Relaxed structures from a DFT study of an O vacancy holding one H in amorphous In-Ga-Sn oxide (In:Ga:Sn = 4:1:1)

They can include metastable forms and reference structures, such as a clean host or a free molecule. Learned potentials proposed many of the starting structures, and made any amorphous part.

A periodic cell (Ga10HIn40O94Sn10, charge +1), relaxed in r2SCAN:
155
Lattice="12.6708 0 0 0 12.6708 0 0 0 12.6708" pbc="T T T"
O 7.752 1.407 0.195
O 7.825 6.135 0.199
In 9.811 7.143 0.173
In 0.547 7.57 0.242
In 1.795 10.479 0.205
O 3.045 1.594 0.332
Ga 3.488 3.381 0.331
In 0.195 4.157 0.283
In 9.49 2.692 0.371
O 5.215 6.354 0.387
O 7.499 10.758 0.62
Sn 6.457 4.666 0.685
O 4.984 12.4 0.841
In 5.309 10.311 1.011
Ga 1.382 1.254 1.108
O 11.077 3.848 1.209
O 2.077 3.989 1.33
In 8.632 12.544 1.323
O 10.367 1.079 1.404
O 4.975 3.448 1.415
O 2.851 7.155 1.45
O 1.319 12.131 1.352
O 8.076 3.768 1.468
O 0.246 5.961 1.577
O 6.426 8.399 1.564
O 0.479 9.276 1.575
O 3.345 9.97 1.699
O 9.917 8.226 1.913
In 11.156 10.09 1.988
In 5.092 6.997 2.46
In 5.556 0.496 2.644
Sn 2.094 5.633 2.557
In 7.85 9.731 2.566
O 9.417 11.092 2.642
O 6.396 5.259 2.83
O 0.88 1.615 2.852
In 2.12 8.753 2.922
O 7.552 0.544 3.021
In 11.517 4.865 2.967
O 5.993 10.872 2.991
Ga 8.15 4.692 3.057
In 11.278 1.154 3.237
O 9.578 5.761 3.183
Ga 4.905 3.762 3.367
O 3.94 5.344 3.385
O 12.064 11.868 3.523
In 1.517 12.189 3.48
O 3.737 12.604 3.614
O 0.902 4.648 3.817
O 5.845 2.291 3.88
O 4.304 8.309 3.895
Sn 10.05 7.621 3.957
O 11.12 9.306 3.993
O 11.782 6.595 4.126
O 1.854 7.039 4.051
O 8.113 8.362 4.064
O 11.641 3.047 4.23
In 4.401 10.504 4.234
Ga 7.783 1.747 4.369
O 8.42 3.488 4.356
O 2.101 10.305 4.356
In 1.272 2.802 4.641
O 9.714 1.185 4.661
O 3.492 3.037 4.843
In 11.09 10.923 5.218
O 1.648 0.771 5.347
Sn 0.572 6.122 5.397
In 3.865 0.892 5.503
In 10.119 3.526 5.606
H 5.651 0.394 5.817
In 4.63 7.552 5.787
O 5.871 9.393 5.85
O 9.683 7.458 5.962
In 7.811 8.471 6.097
O 3.85 11.337 6.125
O 7.789 1.479 6.246
O 11.612 0.057 6.303
O 1.558 4.43 6.315
O 11.69 5.014 6.38
O 9.297 11.296 6.434
In 1.768 10.075 6.483
Sn 9.65 0.637 6.618
O 12.377 10.047 6.568
In 3.603 4.1 6.74
O 6.546 6.816 6.675
O 0.862 7.588 6.665
O 8.902 4.695 6.812
Ga 0.584 0.442 6.916
O 3.416 8.832 7.048
O 3.841 6.183 7.142
O 10.543 2.34 7.299
O 4.227 1.91 7.363
Sn 4.968 10.268 7.441
Ga 7.434 5.396 7.506
In 10.284 6.169 7.486
In 6.311 0.917 7.583
O 1.004 2.056 7.661
O 1.55 11.824 7.804
In 0.17 3.975 7.923
O 8.542 9.077 7.924
O 6.567 11.493 7.985
In 2.151 7.451 8.257
In 11.884 9.268 8.382
Sn 8.685 11.016 8.445
O 6 4.786 8.451
O 8.989 0.356 8.585
O 5.694 8.817 8.805
In 2.763 1.873 8.898
O 3.444 3.965 8.86
O 1.008 5.763 8.933
O 8.513 6.184 8.937
In 5.209 6.726 8.898
O 11.159 7.428 8.852
O 1.31 9.343 8.881
O 11.182 4.394 9.134
O 3.933 10.954 9.051
O 6.772 2.003 9.263
In 10.291 2.421 9.336
O 10.555 10.599 9.273
In 7.922 8.165 9.668
Sn 1.986 11.14 9.727
In 5.356 3.418 9.934
O 1.148 3.195 10.046
O 3.381 6.755 10.007
O 1.892 0.498 10.193
O 11.584 0.996 10.198
O 7.764 10.288 10.192
Sn 2.269 4.911 10.261
In 5.572 10.419 10.34
In 11.743 6.107 10.358
O 4.148 1.858 10.537
O 6.529 6.861 10.591
Ga 0.521 1.6 10.765
In 8.282 5.052 10.782
In 7.666 0.947 10.855
O 9.072 2.887 10.899
O 5.895 12.359 10.935
In 11.172 11.682 11.007
O 0.506 11.043 11.127
O 9.147 12.211 11.403
O 6.602 4.013 11.479
O 3.265 11.251 11.506
O 3.715 4.444 11.552
O 10.125 5.468 11.587
O 0.853 5.589 11.599
Sn 4.189 0.342 11.802
O 11.557 7.693 11.781
O 8.428 8.442 11.803
O 2.008 8.597 11.848
O 5.279 9.004 11.915
Ga 8.721 10.38 11.923
In 3.704 7.491 12.057
Ga 6.713 7.633 12.437
O 0.325 2.08 12.527
O 10.522 10.423 12.618

A periodic cell (Ga10HIn40O94Sn10, charge +1), relaxed in HSE06:
155
Lattice="12.6708 0 0 0 12.6708 0 0 0 12.6708" pbc="T T T"
Ga 3.612 3.333 0.097
In 9.773 7.191 0.069
O 7.835 1.419 0.168
In 0.318 4.116 0.294
O 7.848 6.348 0.343
In 0.459 7.558 0.254
In 1.823 10.439 0.275
In 9.568 2.688 0.351
O 5.299 6.414 0.371
O 3.066 1.554 0.519
Sn 6.599 4.798 0.473
O 7.476 10.83 0.605
O 5.019 12.403 0.825
In 5.228 10.319 1.008
O 5.131 3.573 1.15
Ga 1.408 1.232 1.22
O 11.149 3.884 1.156
O 2.207 3.936 1.263
O 8.161 3.866 1.333
O 1.295 12.096 1.413
In 8.582 12.587 1.397
O 10.322 1.106 1.478
O 0.373 5.931 1.561
O 2.995 7.098 1.557
O 6.369 8.496 1.589
O 0.477 9.24 1.598
O 3.313 9.978 1.806
O 10.153 8.088 1.869
In 11.126 10.058 1.98
In 5.092 7.015 2.44
Sn 2.186 5.528 2.554
In 7.723 9.836 2.614
O 9.375 11.061 2.602
In 5.412 0.475 2.687
O 6.463 5.302 2.745
O 0.851 1.585 2.939
In 11.576 4.866 2.937
O 7.428 0.522 3.038
Ga 5.179 3.87 3.035
Ga 8.199 4.69 2.974
In 2.103 8.673 2.952
O 5.898 10.9 3.012
In 11.267 1.159 3.282
O 4.001 5.214 3.41
O 9.631 5.681 3.351
In 1.46 12.132 3.536
O 12.017 11.884 3.583
O 3.644 12.575 3.697
O 5.706 2.327 3.762
O 0.93 4.575 3.782
Sn 10.082 7.629 3.894
O 4.319 8.285 3.916
O 8.156 8.4 3.994
O 11.103 9.336 3.985
O 11.84 6.63 4.053
O 1.916 6.943 4.068
O 11.595 3.063 4.243
In 4.31 10.484 4.23
O 8.323 3.454 4.283
Ga 7.704 1.724 4.358
O 2.065 10.244 4.387
O 9.651 1.183 4.641
In 1.244 2.759 4.705
O 3.312 2.866 5.272
In 11.104 10.901 5.26
O 1.549 0.675 5.426
Sn 0.553 6.146 5.368
In 10.029 3.55 5.547
H 5.584 0.458 5.712
In 3.771 0.816 5.653
In 4.659 7.583 5.798
O 5.874 9.434 5.839
O 9.724 7.601 5.901
In 7.821 8.539 6.029
O 7.71 1.425 6.226
O 3.801 11.29 6.175
O 1.455 4.52 6.315
O 11.599 5.062 6.339
O 11.54 0.044 6.377
O 9.277 11.266 6.419
O 6.565 6.855 6.517
In 1.826 10.178 6.544
Sn 9.586 0.626 6.573
O 12.448 10.114 6.603
In 3.484 4.255 6.75
O 8.85 4.794 6.69
O 0.79 7.576 6.68
Ga 0.503 0.439 6.99
O 3.406 8.836 7.04
O 10.429 2.36 7.249
O 3.839 6.24 7.155
Ga 7.374 5.458 7.401
In 10.215 6.272 7.37
Sn 4.984 10.242 7.458
In 6.28 0.833 7.599
O 4.248 1.495 7.671
O 0.901 2.099 7.698
In 0.044 4.026 7.846
O 8.511 9.057 7.918
O 6.584 11.464 7.937
O 1.534 11.919 7.954
In 2.126 7.468 8.216
O 5.971 4.835 8.382
In 11.923 9.218 8.353
Sn 8.707 10.988 8.44
O 9.059 0.32 8.552
O 11.186 7.371 8.793
O 5.69 8.809 8.781
In 2.666 1.9 8.88
O 3.478 3.91 8.855
O 1 5.701 8.877
O 8.475 6.192 8.853
O 1.32 9.362 8.905
In 5.174 6.747 8.969
O 3.933 10.882 9.075
O 11.183 4.245 9.213
O 6.823 1.956 9.252
In 10.414 2.191 9.3
O 10.574 10.528 9.256
In 7.857 8.189 9.662
In 5.449 3.372 9.815
Sn 2.047 11.128 9.793
O 3.304 6.804 9.916
O 11.781 0.872 10.174
O 1.298 3.103 10.175
Sn 2.231 4.921 10.227
O 7.705 10.341 10.164
In 11.714 6.061 10.326
O 2.198 0.543 10.38
In 5.533 10.442 10.394
In 8.525 4.801 10.458
O 6.478 6.962 10.602
O 9.198 2.766 10.843
O 5.752 12.471 10.826
In 7.643 0.898 10.878
Ga 0.647 1.518 10.891
In 11.208 11.599 10.983
O 4.281 2.308 11.155
O 0.578 11.099 11.169
O 6.738 4.17 11.265
O 9.18 12.197 11.286
O 0.744 5.535 11.529
O 10.07 5.496 11.522
O 3.304 11.212 11.582
O 3.544 4.873 11.681
O 11.543 7.683 11.712
O 8.418 8.532 11.76
Sn 4.117 0.398 11.85
O 5.233 9.031 11.931
Ga 8.701 10.44 11.922
O 2.033 8.503 11.981
In 3.656 7.267 12.068
Ga 6.693 7.744 12.44
O 0.335 2.012 12.611
O 10.519 10.444 12.617
